Relaxed point defects in HgZn3Te4 (I-42m)

Each is one defect in a periodic cell, named by the atoms that it adds and removes. Nearby atoms may have rearranged, and its site needn't be the most stable one. Unless it was free, the lattice is the bulk crystal's, which may come from another functional.

Zn in place of one Te atom (Hg6Te23Zn19, charge +1, atomic moments summing to 0.5 μB), loosely relaxed in r2SCAN+rVV10:
48
Lattice="3.0979 -9.2936 -6.1667 3.0979 9.2936 -6.1667 9.2936 -3.0979 6.1667" pbc="T T T"
Zn 6.15 -3.118 -9.229
Zn 7.494 1.415 -7.869
Te 7.668 -4.733 -7.79
Te 4.808 -1.395 -7.752
Te 4.779 4.635 -7.797
Te 10.84 -1.457 -7.749
Zn 6.163 -6.173 -6.206
Hg 3.104 3.073 -6.162
Zn 6.143 6.212 -6.191
Hg 9.248 -3.152 -6.128
Zn 6.407 0.027 -6.122
Te 4.697 -4.668 -4.656
Te 7.635 -7.636 -4.583
Te 10.943 -4.731 -4.555
Te 13.828 -1.462 -4.568
Te 4.754 1.425 -4.596
Te 7.557 4.706 -4.564
Te 4.643 7.7 -4.563
Te 7.67 -1.541 -4.478
Te 10.886 1.394 -4.535
Zn 6.286 -9.373 -3.239
Zn 3.216 -6.226 -3.202
Zn 9.314 -6.223 -3.119
Zn 6.096 -3.125 -3.085
Zn 12.393 -3.117 -3.05
Zn 3.096 0.002 -3.096
Zn 6.139 3.035 -3.066
Zn 12.393 3.045 -3.061
Zn 9.215 6.192 -3.1
Zn 9.271 -0.057 -3.026
Te 7.768 -4.622 -1.665
Te 10.771 -7.812 -1.618
Te 10.75 -1.669 -1.567
Te 4.536 -1.623 -1.593
Te 1.63 1.627 -1.634
Te 7.816 1.625 -1.603
Te 10.735 4.556 -1.649
Hg 12.353 -6.093 -0.064
Zn 9.282 -9.277 -0.03
Zn 9.213 -3.125 0.006
Hg 6.199 -0.022 -0.03
Zn 9.303 3.097 -0.01
Hg 6.336 -6.044 0.21
Te 10.717 -4.574 1.62
Te 7.775 -1.627 1.626
Te 10.771 1.619 1.586
Zn 9.3 0.007 3.072
Hg 9.22 -3.053 6.092

Zn in place of one Te atom (Hg6Te23Zn19, charge -1, atomic moments summing to 0.5 μB), relaxed in r2SCAN+rVV10:
48
Lattice="3.0979 -9.2936 -6.1667 3.0979 9.2936 -6.1667 9.2936 -3.0979 6.1667" pbc="T T T"
Zn 6.242 -2.992 -9.221
Zn 6.997 1.301 -8.171
Te 10.914 -1.474 -7.89
Te 7.707 -4.642 -7.754
Te 4.885 -1.281 -7.713
Te 4.76 4.745 -7.749
Hg 9.107 1.58 -6.701
Zn 6.207 -6.134 -6.186
Hg 3.168 -3.016 -6.233
Hg 3.119 3.118 -6.158
Hg 9.343 -3.006 -6.136
Zn 6.261 6.166 -6.06
Zn 6.397 0.196 -5.969
Te 7.812 4.531 -4.758
Te 13.765 -1.442 -4.718
Te 7.719 -7.574 -4.588
Te 4.716 -4.683 -4.574
Te 10.957 -4.661 -4.511
Te 4.743 1.55 -4.462
Te 10.951 1.489 -4.499
Te 4.804 7.794 -4.478
Te 7.698 -1.494 -4.422
Zn 2.991 -6.181 -3.248
Zn 9.226 6.103 -3.213
Zn 12.451 -3.015 -3.06
Zn 3.099 0.018 -3.075
Zn 6.28 3.241 -3.086
Zn 6.233 -9.025 -2.984
Zn 9.258 -6.047 -3.034
Zn 6.238 -3.194 -2.962
Zn 9.382 0 -3.006
Te 10.764 -7.752 -1.632
Te 4.553 -1.628 -1.593
Te 1.632 1.661 -1.604
Te 7.855 1.667 -1.583
Te 10.758 4.6 -1.608
Te 10.771 -1.673 -1.518
Te 7.64 -4.779 -1.422
Zn 9.217 -9.239 -0.083
Zn 9.192 -3.192 -0.017
Hg 0.022 -0.008 0.01
Hg 6.205 0.004 -0.025
Zn 9.314 3.137 0.039
Te 10.781 -4.555 1.605
Te 7.823 -1.618 1.615
Te 10.809 1.687 1.651
Zn 9.332 -6.159 3.129
Zn 9.291 0.036 3.084
